Relaxed structures: Ra2CaSeO6

One point defect at a time was put into Ra2CaSeO6: O vacancy; Ra vacancy. The perfect cell has 40 atoms. Its lattice was held, and the atoms relaxed.

Ra2CaSeO6 (Fm-3m), relaxed in PBEsol (VASP):
{"group": "Fm-3m", "cell": {"a": 8.288}, "sites": [["Ca", "4a", 0, 0, 0], ["O", "24e", 0, 0, 0.2784], ["Ra", "8c", 0.25, 0.25, 0.25], ["Se", "4b", 0, 0, 0.5]]}

A neutral Ra vacancy in Ra2CaSeO6 (Fm-3m), 40-atom cell, spin-polarized, relaxed in r2SCAN (VASP):
{"group": "P-43m", "cell": {"a": 8.339}, "sites": [["Ca", "4e", 0.2394, 0.2394, 0.7606], ["O", "12i", 0.0354, 0.2554, 0.2554], ["O", "12i", 0.252, 0.252, 0.4724], ["Ra", "1b", 0.5, 0.5, 0.5], ["Ra", "3c", 0, 0.5, 0.5], ["Ra", "3d", 0, 0, 0.5], ["Se", "4e", 0.2514, 0.2514, 0.2514]]}

A neutral Ra vacancy in Ra2CaSeO6 (Fm-3m), 40-atom cell, spin-polarized, relaxed in PBEsol (VASP):
{"group": "P-43m", "cell": {"a": 8.288}, "sites": [["Ca", "4e", 0.2396, 0.2396, 0.7604], ["O", "12i", 0.0335, 0.2557, 0.2557], ["O", "12i", 0.252, 0.252, 0.4743], ["Ra", "1b", 0.5, 0.5, 0.5], ["Ra", "3c", 0, 0.5, 0.5], ["Ra", "3d", 0, 0, 0.5], ["Se", "4e", 0.2515, 0.2515, 0.2515]]}
